Relaxed point defects in Sb2SeSnGa4 (I-4)

Each is one defect in a periodic cell, named by the atoms that it adds and removes. Nearby atoms may have rearranged, and its site needn't be the most stable one. Unless it was free, the lattice is the bulk crystal's, which may come from another functional.

One Se vacancy (Ga24Sb12Se5Sn6, charge +2), relaxed in r2SCAN:
47
Lattice="3.0525 -9.1575 -5.9952 3.0525 9.1575 -5.9952 9.1575 -3.0525 5.9952" pbc="T T T"
Sb 6.154 -3.127 -9.03
Sn 9.181 -0.072 -9.006
Ga 4.32 -1.786 -7.811
Ga 7.909 1.771 -7.787
Ga 7.604 -4.708 -7.486
Ga 10.714 -1.504 -7.499
Ga 4.61 4.68 -7.505
Se 6.084 -6.133 -5.987
Sb 9.211 -3.14 -6.003
Se 12.173 -0.033 -5.992
Ga 7.58 -7.603 -4.469
Ga 10.788 -4.664 -4.483
Ga 4.638 -4.581 -4.541
Ga 13.698 -1.508 -4.495
Ga 10.778 1.524 -4.517
Ga 7.575 4.654 -4.514
Ga 4.593 7.632 -4.505
Ga 7.892 -1.78 -4.196
Ga 4.37 1.775 -4.177
Sb 9.158 -6.098 -2.991
Sb 3.029 -6.044 -3.036
Sn 6.028 -3.035 -2.993
Sn 12.188 -2.999 -3.023
Sb 2.983 -0.023 -2.957
Sb 9.251 0.037 -2.959
Sn 6.21 3.07 -2.98
Ga 7.707 -4.44 -1.556
Ga 10.588 -7.754 -1.531
Ga 10.705 -1.587 -1.455
Ga 4.556 -1.536 -1.49
Ga 7.664 1.54 -1.498
Ga 1.482 1.58 -1.499
Ga 10.644 4.491 -1.549
Sb 12.122 -6.172 -0.02
Sb 6.179 -6.005 0
Se 3.04 -3.02 0.001
Se 9.163 -3.005 -0.002
Sb 6.108 0.006 0.023
Sb 12.205 0.05 0.006
Se 9.168 3.037 -0.007
Sb 12.158 6.084 -0.014
Ga 10.6 -4.551 1.48
Ga 7.682 -1.536 1.537
Ga 10.586 1.548 1.502
Sn 9.164 -6.099 2.989
Sb 6.107 -3.053 2.998
Sn 9.142 0.008 3.004

One Se vacancy (Ga24Sb12Se5Sn6, charge -2), loosely relaxed in r2SCAN:
47
Lattice="3.0525 -9.1575 -5.9952 3.0525 9.1575 -5.9952 9.1575 -3.0525 5.9952" pbc="T T T"
Sb 5.999 -2.96 -8.892
Sb 6.214 2.965 -8.833
Sn 8.95 0.124 -8.72
Ga 7.577 -4.645 -7.596
Ga 4.621 4.654 -7.557
Ga 10.628 -1.482 -7.483
Ga 5.019 -1.158 -6.874
Ga 7.16 1.146 -6.806
Se 6.083 -6.128 -6.018
Sb 9.116 -3.12 -5.983
Sb 3.079 3.073 -6.05
Se 12.179 -0.056 -5.902
Ga 4.975 1.419 -4.982
Ga 7.282 -1.371 -4.924
Ga 4.571 -4.608 -4.454
Ga 10.696 1.559 -4.477
Ga 7.624 4.604 -4.521
Ga 7.463 -7.652 -4.396
Ga 10.839 -4.638 -4.423
Ga 13.746 -1.545 -4.359
Ga 4.627 7.637 -4.37
Sb 9.036 -0.068 -3.194
Sb 3.221 0.094 -3.222
Sn 6.156 -3.006 -3.124
Sn 6.064 3.017 -3.138
Sb 9.181 -6.154 -3.006
Sn 12.369 -3.194 -2.823
Ga 7.695 -4.492 -1.584
Ga 4.559 -1.574 -1.62
Ga 10.687 -1.56 -1.63
Ga 1.612 1.536 -1.61
Ga 7.612 1.556 -1.606
Ga 10.698 4.555 -1.521
Ga 10.636 -7.773 -1.446
Sb 6.093 -6.1 -0.117
Sb 12.201 -6.1 -0.089
Se 9.159 -3.005 -0.056
Se 9.179 3.014 -0.071
Se 3.059 -2.995 0.004
Sb 0.057 0.013 0.006
Sb 6.039 0.005 -0.004
Ga 10.685 -4.538 1.474
Ga 7.663 -1.521 1.484
Ga 10.64 1.565 1.547
Sn 9.177 -6.057 2.958
Sb 6.094 -3.019 3.003
Sn 9.155 -0.022 2.991

One Se vacancy (Ga24Sb12Se5Sn6, charge -3, atomic moments summing to 0.6 μB), loosely relaxed in r2SCAN:
47
Lattice="3.0525 -9.1575 -5.9952 3.0525 9.1575 -5.9952 9.1575 -3.0525 5.9952" pbc="T T T"
Sb 5.993 -2.956 -8.923
Sb 6.214 2.985 -8.876
Sn 8.967 0.132 -8.779
Ga 7.59 -4.612 -7.608
Ga 10.616 -1.467 -7.497
Ga 4.612 4.614 -7.537
Ga 5.076 -1.107 -6.92
Ga 7.125 1.115 -6.908
Sb 3.084 -9.148 -5.968
Se 6.09 -6.112 -6.027
Sb 9.068 -3.049 -5.96
Sb 3.134 3.01 -5.991
Se 12.179 -0.032 -5.932
Ga 7.201 -1.267 -4.889
Ga 5.061 1.274 -4.942
Ga 4.569 -4.581 -4.48
Ga 10.687 1.556 -4.471
Ga 7.621 4.563 -4.501
Ga 7.486 -7.674 -4.437
Ga 10.805 -4.595 -4.44
Ga 13.713 -1.53 -4.361
Ga 4.64 7.62 -4.389
Sb 9.05 -0.069 -3.158
Sb 3.204 0.101 -3.162
Sn 6.169 -3.012 -3.121
Sn 6.04 2.995 -3.12
Sb 9.165 -6.139 -3.028
Sn 12.347 -3.189 -2.831
Ga 7.677 -4.513 -1.554
Ga 4.547 -1.606 -1.617
Ga 10.703 -1.549 -1.594
Ga 1.588 1.538 -1.579
Ga 7.635 1.575 -1.604
Ga 10.65 -7.723 -1.463
Ga 10.697 4.549 -1.514
Sb 6.07 -6.14 -0.124
Sb 12.22 -6.048 -0.103
Se 3.065 -3.031 0.005
Se 9.168 -3.022 -0.026
Sb 6.065 -0.013 -0.034
Se 9.173 3.031 -0.049
Ga 10.701 -4.541 1.51
Ga 7.666 -1.524 1.491
Ga 10.672 1.544 1.528
Sn 9.179 -6.077 2.976
Sb 6.089 -3.029 3.006
Sn 9.159 -0.007 2.993

One Sb vacancy (Ga24Sb11Se6Sn6, charge +3), relaxed in r2SCAN:
47
Lattice="3.0525 -9.1575 -5.9952 3.0525 9.1575 -5.9952 9.1575 -3.0525 5.9952" pbc="T T T"
Sb 6.137 -3.04 -8.997
Ga 10.608 -1.433 -7.571
Ga 7.655 -4.623 -7.545
Ga 4.673 -1.472 -7.524
Ga 7.879 1.241 -7.201
Ga 4.32 4.861 -7.222
Se 6.134 -6.095 -6.06
Sb 9.16 -3.045 -6.005
Se 6.132 -0.056 -5.917
Sb 3.048 2.984 -5.9
Sb 9.19 3.084 -5.856
Se 6.065 6.141 -5.928
Ga 4.885 -4.351 -4.754
Ga 13.425 -1.74 -4.794
Ga 7.654 -7.523 -4.513
Ga 10.816 -4.524 -4.516
Ga 4.561 7.669 -4.489
Ga 7.559 -1.632 -4.413
Ga 10.714 1.381 -4.414
Ga 4.688 1.477 -4.416
Ga 7.543 4.627 -4.414
Sn 6.085 -9.062 -3.137
Sb 9.223 -6.043 -3.02
Sb 3.067 -0.031 -3.01
Sn 6.135 3.036 -2.966
Sn 12.236 -3.01 -2.884
Sb 9.113 -0.068 -2.943
Sn 6.076 -3.127 -2.819
Ga 10.65 -7.731 -1.609
Ga 1.568 1.617 -1.623
Ga 10.641 4.496 -1.588
Ga 7.701 -4.604 -1.467
Ga 4.513 -1.575 -1.478
Ga 10.63 -1.582 -1.461
Ga 7.669 1.579 -1.501
Se 9.083 -9.138 -0.078
Sb 12.171 -6.112 -0.094
Se 9.153 -3.079 0.015
Sb 6.099 0.002 -0.005
Se 9.187 3.075 -0.012
Ga 10.669 -4.552 1.469
Ga 7.669 -1.552 1.494
Ga 10.624 1.606 1.52
Sn 9.167 -6.124 2.881
Sn 9.158 -0.001 2.928
Sb 6.082 -3.011 2.997
Sb 9.186 -3.05 5.862

One Sb vacancy (Ga24Sb11Se6Sn6, charge -3), loosely relaxed in r2SCAN:
47
Lattice="3.0525 -9.1575 -5.9952 3.0525 9.1575 -5.9952 9.1575 -3.0525 5.9952" pbc="T T T"
Sb 6.082 0.152 -11.824
Sb 6.133 -3.039 -9.01
Sn 8.92 0.353 -8.872
Ga 4.906 3.581 -8.223
Ga 7.29 2.497 -8.101
Ga 7.664 -4.672 -7.594
Ga 10.549 -1.301 -7.508
Ga 4.545 -1.583 -7.417
Se 6.191 -6.095 -6.022
Sb 9.114 -3.043 -6.011
Se 6.032 -0.071 -6.019
Sb 3.096 -3.209 -5.815
Ga 7.595 -7.601 -4.461
Ga 10.78 -4.547 -4.501
Ga 7.405 -1.566 -4.493
Ga 4.621 1.422 -4.535
Ga 10.663 1.562 -4.509
Ga 7.602 4.719 -4.486
Ga 4.7 7.736 -4.39
Ga 4.423 -5.089 -4.207
Ga 13.82 -1.13 -4.209
Sb 9.125 -0.098 -3.053
Sn 6.142 3.03 -3.107
Sb 9.193 -6.047 -2.989
Sn 5.954 -3.158 -3.03
Sn 12.317 -3.066 -3.013
Sb 3.069 -0.009 -2.923
Sn 12.391 2.775 -2.882
Sb 9.16 6.157 -2.895
Ga 7.662 1.549 -1.588
Ga 10.687 -7.652 -1.491
Ga 7.66 -4.43 -1.519
Ga 10.64 -1.716 -1.534
Ga 1.571 1.601 -1.463
Ga 4.58 -1.618 -1.431
Ga 10.831 4.508 -1.435
Sb 12.255 -0.109 -0.156
Sb 6.05 -5.99 -0.087
Se 9.095 -9.102 -0.015
Sb 6.148 0.009 0.02
Se 9.181 3.028 -0.025
Se 9.16 -3.083 0.088
Se 3.072 -2.915 0.117
Ga 10.741 1.505 1.433
Ga 10.652 -4.656 1.638
Ga 7.707 -1.526 1.581
Sn 9.226 0.038 3.007

One Sb vacancy (Ga24Sb11Se6Sn6, charge +1), relaxed in r2SCAN:
47
Lattice="3.0525 -9.1575 -5.9952 3.0525 9.1575 -5.9952 9.1575 -3.0525 5.9952" pbc="T T T"
Sb 6.134 -3.009 -9.01
Ga 7.649 -4.623 -7.585
Ga 10.543 -1.339 -7.563
Ga 7.157 2.026 -7.567
Ga 5.066 4.037 -7.595
Ga 4.678 -1.439 -7.496
Se 6.129 -6.086 -6.061
Sb 9.128 -3.027 -6.02
Se 6.09 0.05 -5.979
Sb 3.077 3.022 -5.974
Sb 9.148 3.05 -5.935
Se 6.096 6.071 -5.939
Ga 13.452 -1.732 -4.76
Ga 4.889 -4.357 -4.718
Ga 10.799 -4.513 -4.529
Ga 7.517 -1.546 -4.48
Ga 4.669 7.689 -4.453
Ga 7.575 -7.553 -4.449
Ga 10.729 1.433 -4.416
Ga 4.604 1.46 -4.44
Ga 7.614 4.647 -4.435
Sb 9.212 -6.033 -3.014
Sb 3.062 -0.06 -2.964
Sn 6.122 3.037 -3.033
Sn 5.859 -8.833 -2.943
Sn 12.207 -3.008 -2.873
Sb 9.105 -0.067 -2.945
Sn 12.446 2.733 -2.926
Sb 9.157 6.134 -2.922
Sn 6.111 -3.073 -2.829
Ga 10.688 -7.698 -1.609
Ga 1.554 1.598 -1.603
Ga 10.761 4.389 -1.579
Ga 7.603 1.563 -1.508
Ga 7.694 -4.588 -1.429
Ga 4.5 -1.62 -1.412
Ga 10.609 -1.587 -1.405
Se 9.119 -9.127 -0.071
Sb 12.192 -6.099 -0.061
Sb 0.055 -0.021 -0.094
Se 9.167 3.063 -0.015
Se 9.151 -3.109 0.085
Sb 6.07 -0.008 0.052
Ga 7.666 -1.555 1.548
Ga 10.664 1.603 1.482
Ga 10.637 -4.656 1.587
Sn 9.197 0.017 2.921

One Sb vacancy (Ga24Sb11Se6Sn6, charge -1), relaxed in r2SCAN:
47
Lattice="3.0525 -9.1575 -5.9952 3.0525 9.1575 -5.9952 9.1575 -3.0525 5.9952" pbc="T T T"
Sb 6.159 -3.003 -8.981
Ga 7.143 2.02 -7.559
Ga 5.063 4.045 -7.616
Ga 7.622 -4.666 -7.536
Ga 4.626 -1.42 -7.51
Ga 10.62 -1.285 -7.514
Se 6.062 -6.116 -6.066
Sb 9.144 -3.01 -6.033
Se 6.077 0.017 -5.964
Sb 3.074 3.018 -5.991
Sb 9.156 3.043 -5.95
Sb 3.118 -9.118 -5.947
Se 6.119 6.075 -5.903
Ga 7.57 -7.509 -4.527
Ga 10.927 -4.354 -4.523
Ga 7.377 -1.714 -4.454
Ga 4.029 -5.065 -4.43
Ga 14.301 -0.967 -4.367
Ga 4.597 1.44 -4.449
Ga 10.713 1.405 -4.432
Ga 7.631 4.635 -4.417
Ga 4.716 7.69 -4.429
Sb 9.253 -5.954 -3.112
Sn 5.788 -3.374 -3.033
Sn 12.518 -2.752 -3.049
Sb 9.056 -0.16 -2.986
Sb 3.025 -0.098 -3.008
Sn 6.114 3.024 -3.022
Sn 5.929 -8.818 -2.927
Sn 12.387 2.784 -2.913
Sb 9.183 6.15 -2.918
Ga 10.636 -7.634 -1.626
Ga 7.606 -4.579 -1.553
Ga 1.57 1.541 -1.571
Ga 4.51 -1.694 -1.488
Ga 10.695 -1.626 -1.506
Ga 7.627 1.534 -1.532
Ga 10.797 4.471 -1.483
Sb 12.174 -6.115 -0.064
Se 9.197 -9.072 -0.03
Se 9.109 -3.1 -0.014
Sb 6.055 -0.037 -0.007
Se 9.193 3.063 -0.006
Ga 10.581 -4.672 1.497
Ga 7.681 -1.533 1.51
Ga 10.689 1.582 1.515
Sn 9.188 0.008 2.968

One Sb vacancy (Ga24Sb11Se6Sn6, charge +2, atomic moments summing to 0.4 μB), relaxed in r2SCAN:
47
Lattice="3.0525 -9.1575 -5.9952 3.0525 9.1575 -5.9952 9.1575 -3.0525 5.9952" pbc="T T T"
Sb 6.141 -3.02 -9.001
Ga 7.657 -4.617 -7.562
Ga 4.679 -1.464 -7.497
Ga 10.596 -1.397 -7.547
Ga 4.695 4.484 -7.458
Ga 7.517 1.605 -7.421
Se 6.124 -6.088 -6.066
Sb 9.155 -3.041 -6.004
Se 6.111 -0.018 -5.935
Sb 3.062 2.998 -5.923
Sb 9.169 3.079 -5.888
Se 6.082 6.113 -5.934
Ga 4.863 -4.368 -4.726
Ga 13.453 -1.724 -4.745
Ga 7.609 -7.545 -4.504
Ga 10.807 -4.526 -4.507
Ga 4.622 7.674 -4.478
Ga 7.553 -1.593 -4.445
Ga 10.707 1.409 -4.428
Ga 4.647 1.457 -4.419
Ga 7.569 4.642 -4.421
Sn 6.013 -8.986 -3.04
Sb 9.204 -6.05 -3.018
Sb 3.058 -0.055 -2.986
Sn 12.289 2.927 -3.024
Sn 6.128 3.034 -2.994
Sb 9.143 6.146 -2.962
Sn 12.223 -3.018 -2.865
Sb 9.114 -0.066 -2.942
Sn 6.092 -3.104 -2.837
Ga 10.666 -7.723 -1.616
Ga 1.562 1.605 -1.613
Ga 10.693 4.476 -1.566
Ga 7.691 -4.593 -1.453
Ga 4.508 -1.605 -1.453
Ga 7.649 1.576 -1.505
Ga 10.624 -1.579 -1.432
Se 9.104 -9.133 -0.06
Sb 12.171 -6.112 -0.078
Se 9.147 -3.088 0.042
Sb 6.085 -0.004 0.009
Se 9.182 3.075 -0.009
Ga 10.638 -4.597 1.514
Ga 7.664 -1.547 1.515
Ga 10.652 1.613 1.501
Sn 9.184 0.004 2.916
Sb 9.205 -3.05 5.898

One Sb vacancy (Ga24Sb11Se6Sn6, charge -2, atomic moments summing to 0.6 μB), loosely relaxed in r2SCAN:
47
Lattice="3.0525 -9.1575 -5.9952 3.0525 9.1575 -5.9952 9.1575 -3.0525 5.9952" pbc="T T T"
Sb 6.111 0.098 -11.861
Sb 6.154 -3.019 -8.99
Ga 5.008 3.928 -7.796
Ga 7.171 2.059 -7.661
Ga 7.64 -4.67 -7.554
Ga 4.588 -1.47 -7.495
Ga 10.609 -1.299 -7.509
Se 6.112 -6.114 -6.045
Sb 3.06 -3.104 -5.965
Sb 9.141 -3.022 -6.024
Se 6.076 0.024 -6.003
Sb 3.077 2.991 -6.04
Se 6.106 6.083 -5.952
Ga 7.591 -7.54 -4.515
Ga 10.885 -4.424 -4.515
Ga 7.4 -1.648 -4.478
Ga 4.604 1.446 -4.467
Ga 10.7 1.454 -4.467
Ga 7.621 4.655 -4.463
Ga 4.706 7.683 -4.45
Ga 4.133 -5.151 -4.325
Ga 14.19 -0.881 -4.217
Sb 9.227 -5.976 -3.075
Sn 5.838 -3.302 -3.073
Sn 12.466 -2.846 -3.062
Sb 3.027 -0.059 -2.976
Sb 9.093 -0.137 -3.007
Sn 6.133 3.031 -3.048
Sn 5.937 -8.854 -2.939
Sn 12.36 2.818 -2.91
Sb 9.171 6.149 -2.924
Ga 10.657 -7.615 -1.577
Ga 7.608 -4.514 -1.555
Ga 7.642 1.532 -1.553
Ga 4.53 -1.68 -1.497
Ga 10.69 -1.677 -1.521
Ga 1.55 1.553 -1.513
Ga 10.806 4.509 -1.446
Se 9.156 -9.065 -0.036
Sb 6.09 -6.086 -0.005
Se 9.124 -3.093 0.022
Sb 6.081 -0.037 -0.014
Se 9.188 3.042 -0.009
Ga 10.606 -4.654 1.53
Ga 7.687 -1.527 1.532
Ga 10.704 1.545 1.501
Sn 9.188 0.018 2.994

One Sn vacancy (Ga24Sb12Se6Sn5, charge -4), loosely relaxed in r2SCAN:
47
Lattice="3.0525 -9.1575 -5.9952 3.0525 9.1575 -5.9952 9.1575 -3.0525 5.9952" pbc="T T T"
Sb 6.245 -3.132 -8.97
Sb 6.085 3.044 -8.898
Ga 10.746 -1.522 -7.576
Ga 4.757 -1.51 -7.513
Ga 7.664 1.416 -7.461
Ga 4.555 4.678 -7.444
Sb 9.202 -3.214 -6.169
Se 6.04 -6.125 -6.011
Sb 3.075 -3.04 -5.986
Sb 15.229 -3.022 -5.991
Se 6.211 -0.078 -5.968
Sb 9.044 3.024 -5.806
Sb 3.14 3.074 -5.805
Ga 7.562 -7.618 -4.564
Ga 7.687 -1.657 -4.572
Ga 4.617 -4.666 -4.46
Ga 10.771 -4.565 -4.486
Ga 10.724 1.447 -4.456
Ga 4.621 7.632 -4.506
Ga 13.672 -1.51 -4.424
Ga 5.114 2.06 -3.918
Ga 7.13 4.028 -3.901
Sb 3.116 0.175 -3.058
Sb 9.067 6.012 -3.119
Sn 6.144 -9.153 -3.025
Sb 9.09 -6.061 -3.001
Sn 6.053 -3.03 -3.005
Sb 9.129 -0.058 -2.99
Sn 12.192 3.056 -2.992
Sn 12.237 -3.085 -2.908
Ga 7.282 1.893 -2.096
Ga 5.011 4.065 -2.009
Ga 10.664 -7.642 -1.557
Ga 4.428 -1.545 -1.56
Ga 1.498 1.594 -1.529
Ga 10.635 4.576 -1.537
Ga 7.501 -4.55 -1.447
Ga 10.734 -1.531 -1.426
Sb 6.086 0.098 -0.202
Se 9.184 -9.164 -0.006
Se 2.994 -2.998 -0.01
Se 9.113 -3.04 0.014
Se 9.144 3.118 -0.017
Ga 7.574 -1.484 1.461
Ga 10.634 1.666 1.495
Ga 10.669 -4.509 1.574
Sn 9.135 0.04 2.94

One Sn vacancy (Ga24Sb12Se6Sn5, charge +2), relaxed in r2SCAN:
47
Lattice="3.0525 -9.1575 -5.9952 3.0525 9.1575 -5.9952 9.1575 -3.0525 5.9952" pbc="T T T"
Sb 6.111 -0.039 -11.922
Sb 6.292 -3.279 -8.958
Sn 9.15 -0.027 -8.944
Ga 4.639 -1.6 -7.553
Ga 7.544 1.439 -7.574
Ga 4.651 4.672 -7.596
Ga 10.66 -1.451 -7.422
Se 6.182 -6.14 -5.997
Sb 3.063 -3.088 -5.993
Se 6.093 -0.033 -6.029
Sb 9.181 -3.072 -5.928
Se 12.18 -0.005 -5.933
Ga 4.301 1.248 -4.81
Ga 7.925 4.851 -4.747
Ga 4.69 -4.603 -4.504
Ga 13.671 -1.514 -4.456
Ga 7.547 -7.64 -4.421
Ga 10.775 -4.602 -4.44
Ga 7.566 -1.471 -4.439
Ga 10.728 1.532 -4.433
Ga 4.643 7.565 -4.411
Sb 3.075 -6.092 -3.047
Sb 9.185 -6.143 -2.99
Sn 6.127 -3.068 -2.999
Sn 12.208 -3.047 -2.956
Sb 8.931 0.248 -2.961
Sb 3.067 0 -2.897
Sb 9.178 6.152 -2.882
Ga 7.698 -4.52 -1.56
Ga 10.529 -1.508 -1.578
Ga 7.142 2.008 -1.566
Ga 10.639 -7.726 -1.479
Ga 4.633 -1.601 -1.493
Ga 4.993 4.181 -1.512
Ga 1.541 1.585 -1.436
Ga 10.666 4.485 -1.442
Sb 6.118 -6.184 -0.083
Sb 12.164 0.091 -0.109
Se 3.075 -3.067 0.008
Se 9.146 -3.036 0.001
Sb 6.067 0.046 0.013
Se 9.095 3.066 0.003
Ga 10.661 -4.527 1.482
Ga 7.694 -1.514 1.492
Ga 10.613 1.523 1.555
Sn 9.165 -6.042 2.994
Sn 9.15 -0.025 3.05

One Sn vacancy (Ga24Sb12Se6Sn5, charge -2), loosely relaxed in r2SCAN:
47
Lattice="3.0525 -9.1575 -5.9952 3.0525 9.1575 -5.9952 9.1575 -3.0525 5.9952" pbc="T T T"
Sb 6.079 0.017 -11.921
Sb 6.422 -3.293 -8.899
Sn 9.191 -0.001 -8.928
Sb 6.093 3.05 -8.922
Ga 4.73 -1.625 -7.532
Ga 10.821 -1.417 -7.481
Ga 7.624 1.445 -7.457
Ga 4.537 4.63 -7.471
Sb 9.34 -3.142 -6.105
Se 6.039 -6.166 -6.006
Sb 3.064 -3.096 -5.99
Se 6.157 -0.101 -5.998
Se 12.211 0.073 -5.918
Sb 3.16 3.021 -5.829
Sb 8.983 3.107 -5.834
Ga 7.659 -1.629 -4.557
Ga 7.48 -7.618 -4.519
Ga 4.64 -4.712 -4.497
Ga 10.821 -4.631 -4.456
Ga 13.662 -1.491 -4.411
Ga 10.617 1.545 -4.384
Ga 4.621 7.627 -4.416
Ga 4.95 1.531 -4.232
Ga 7.298 4.654 -4.24
Sn 6.059 -3.066 -3.051
Sb 9.087 -6.097 -3.004
Sb 3.008 0.055 -3.01
Sn 12.171 3.074 -2.959
Sn 12.229 -3.082 -2.923
Sb 8.927 0.115 -2.947
Ga 6.583 1.787 -2.172
Ga 5.766 4.28 -2.21
Ga 4.453 -1.607 -1.582
Ga 10.632 -7.668 -1.54
Ga 7.516 -4.543 -1.485
Ga 10.662 -1.491 -1.451
Ga 1.482 1.579 -1.465
Ga 10.656 4.557 -1.444
Sb 5.967 0.038 -0.139
Se 9.129 -3.058 -0.018
Se 2.974 -2.996 -0.026
Se 9.238 3.086 0.066
Ga 7.688 -1.451 1.418
Ga 10.631 -4.569 1.522
Ga 10.718 1.624 1.582
Sb 6.164 -2.991 2.967
Sn 9.161 0.041 2.984

One Sn vacancy (Ga24Sb12Se6Sn5, charge +1, atomic moments summing to 0.5 μB), loosely relaxed in r2SCAN:
47
Lattice="3.0525 -9.1575 -5.9952 3.0525 9.1575 -5.9952 9.1575 -3.0525 5.9952" pbc="T T T"
Sb 6.144 -0.021 -11.939
Sb 6.27 -3.235 -9.006
Sn 9.182 -0.039 -8.962
Ga 4.634 -1.58 -7.551
Ga 10.755 -1.465 -7.479
Ga 7.656 1.48 -7.532
Ga 4.707 4.746 -7.548
Se 6.158 -6.11 -5.998
Sb 3.066 -3.071 -5.988
Sb 9.201 -3.042 -5.979
Se 6.12 -0.025 -6.043
Se 12.254 -0.016 -5.962
Sb 9.166 3.006 -5.953
Se 6.152 6.053 -5.923
Ga 4.332 1.274 -4.802
Ga 7.554 -7.63 -4.457
Ga 4.677 -4.591 -4.482
Ga 10.75 -4.588 -4.46
Ga 7.576 -1.482 -4.455
Ga 10.782 1.503 -4.475
Ga 4.689 7.554 -4.469
Ga 13.723 -1.505 -4.446
Ga 7.492 4.249 -4.169
Sb 3.099 -6.087 -2.995
Sb 9.148 -6.11 -2.984
Sn 6.123 -3.052 -2.981
Sn 12.213 -3.043 -2.989
Sb 8.979 0.233 -2.987
Sb 9.125 6.071 -2.988
Sb 3.077 0.008 -2.897
Ga 7.172 2.126 -1.726
Ga 10.551 -1.508 -1.579
Ga 10.656 -7.685 -1.511
Ga 7.644 -4.528 -1.496
Ga 1.542 1.618 -1.462
Ga 4.951 4.227 -1.546
Ga 10.667 4.553 -1.473
Ga 4.597 -1.631 -1.442
Sb 6.084 0.111 -0.072
Sb 12.188 0.105 -0.131
Se 9.155 -3.02 -0.007
Se 9.079 3.101 -0.039
Ga 10.649 -4.517 1.491
Ga 7.629 -1.527 1.462
Ga 10.604 1.518 1.524
Sn 9.168 -6.055 3.009
Sn 9.118 -0.031 3.007

One Sn vacancy (Ga24Sb12Se6Sn5, charge -3, atomic moments summing to 0.6 μB), loosely relaxed in r2SCAN:
47
Lattice="3.0525 -9.1575 -5.9952 3.0525 9.1575 -5.9952 9.1575 -3.0525 5.9952" pbc="T T T"
Sb 6.259 -3.17 -8.974
Sb 6.096 3.055 -8.911
Ga 10.756 -1.513 -7.558
Ga 4.731 -1.535 -7.492
Ga 7.651 1.422 -7.466
Ga 4.551 4.672 -7.454
Sb 9.209 -3.18 -6.15
Se 6.078 -6.131 -6.02
Sb 3.078 -3.062 -5.969
Sb 15.236 -3.034 -5.987
Se 6.172 -0.04 -5.966
Se 6.051 6.128 -5.997
Sb 9.05 3.034 -5.837
Sb 3.115 3.078 -5.835
Ga 7.644 -1.623 -4.577
Ga 7.551 -7.634 -4.547
Ga 4.653 -4.673 -4.462
Ga 10.755 -4.573 -4.481
Ga 10.725 1.471 -4.46
Ga 4.627 7.615 -4.493
Ga 13.686 -1.505 -4.424
Ga 5.072 1.995 -4.029
Ga 7.152 4.156 -4.024
Sb 3.12 0.151 -3.054
Sb 9.09 6.036 -3.117
Sn 6.135 -9.164 -3.008
Sb 9.098 -6.085 -2.998
Sn 6.07 -3.036 -3.005
Sb 9.081 0.004 -3.007
Sn 12.187 3.068 -2.987
Sn 12.226 -3.075 -2.931
Ga 7.149 1.956 -2.005
Ga 5.178 4.038 -2.014
Ga 4.444 -1.564 -1.554
Ga 10.663 -7.656 -1.534
Ga 7.526 -4.553 -1.458
Ga 1.526 1.583 -1.51
Ga 10.626 4.573 -1.517
Ga 10.697 -1.514 -1.425
Sb 6.076 0.068 -0.17
Se 9.181 -9.169 0.007
Se 9.131 -3.047 0.009
Se 9.12 3.115 -0.021
Ga 7.612 -1.493 1.466
Ga 10.612 1.646 1.51
Ga 10.674 -4.516 1.578
Sn 9.139 0.022 2.967

One Ga vacancy (Ga23Sb12Se6Sn6, charge -3), loosely relaxed in r2SCAN:
47
Lattice="3.0525 -9.1575 -5.9952 3.0525 9.1575 -5.9952 9.1575 -3.0525 5.9952" pbc="T T T"
Sb 6.106 -0.001 -11.896
Sb 6.134 -3.003 -9.008
Sb 6.31 2.899 -8.863
Sn 8.795 0.42 -8.534
Ga 10.618 -1.353 -7.696
Ga 7.596 -4.656 -7.559
Ga 4.698 4.583 -7.643
Ga 4.586 -1.478 -7.482
Sb 9.156 -3.046 -6.072
Se 6.082 -6.103 -6.001
Se 6.043 -0.067 -5.982
Sb 3.099 3.046 -6.037
Ga 10.702 1.57 -4.561
Ga 7.67 4.472 -4.645
Ga 10.743 -4.558 -4.513
Ga 7.532 -1.518 -4.538
Ga 4.639 1.421 -4.503
Ga 4.574 -4.623 -4.433
Ga 13.747 -1.377 -4.422
Ga 7.453 -7.719 -4.327
Ga 4.845 7.761 -4.336
Sn 6.106 3.046 -3.066
Sb 9.176 -6.094 -3.04
Sn 6.145 -3.081 -3.022
Sn 12.253 -3.034 -3.027
Sb 3.036 -0.008 -2.959
Sb 9.139 0.007 -3.045
Sn 12.191 3.027 -2.998
Sb 9.134 6.059 -3.049
Ga 10.683 -1.565 -1.572
Ga 10.666 -7.67 -1.528
Ga 7.674 -4.543 -1.508
Ga 4.591 -1.629 -1.536
Ga 1.509 1.569 -1.48
Ga 7.603 1.562 -1.535
Ga 10.702 4.554 -1.505
Sb 6.085 -6.28 -0.278
Se 9.165 -9.131 -0.007
Sb 12.193 -6.108 0.015
Se 3.091 -3.092 -0.031
Se 9.179 -3.022 -0.009
Sb 6.055 -0.003 0.044
Se 9.159 3.043 -0.014
Ga 10.617 -4.564 1.538
Ga 7.676 -1.547 1.528
Ga 10.692 1.535 1.513
Sn 9.172 0.006 2.997
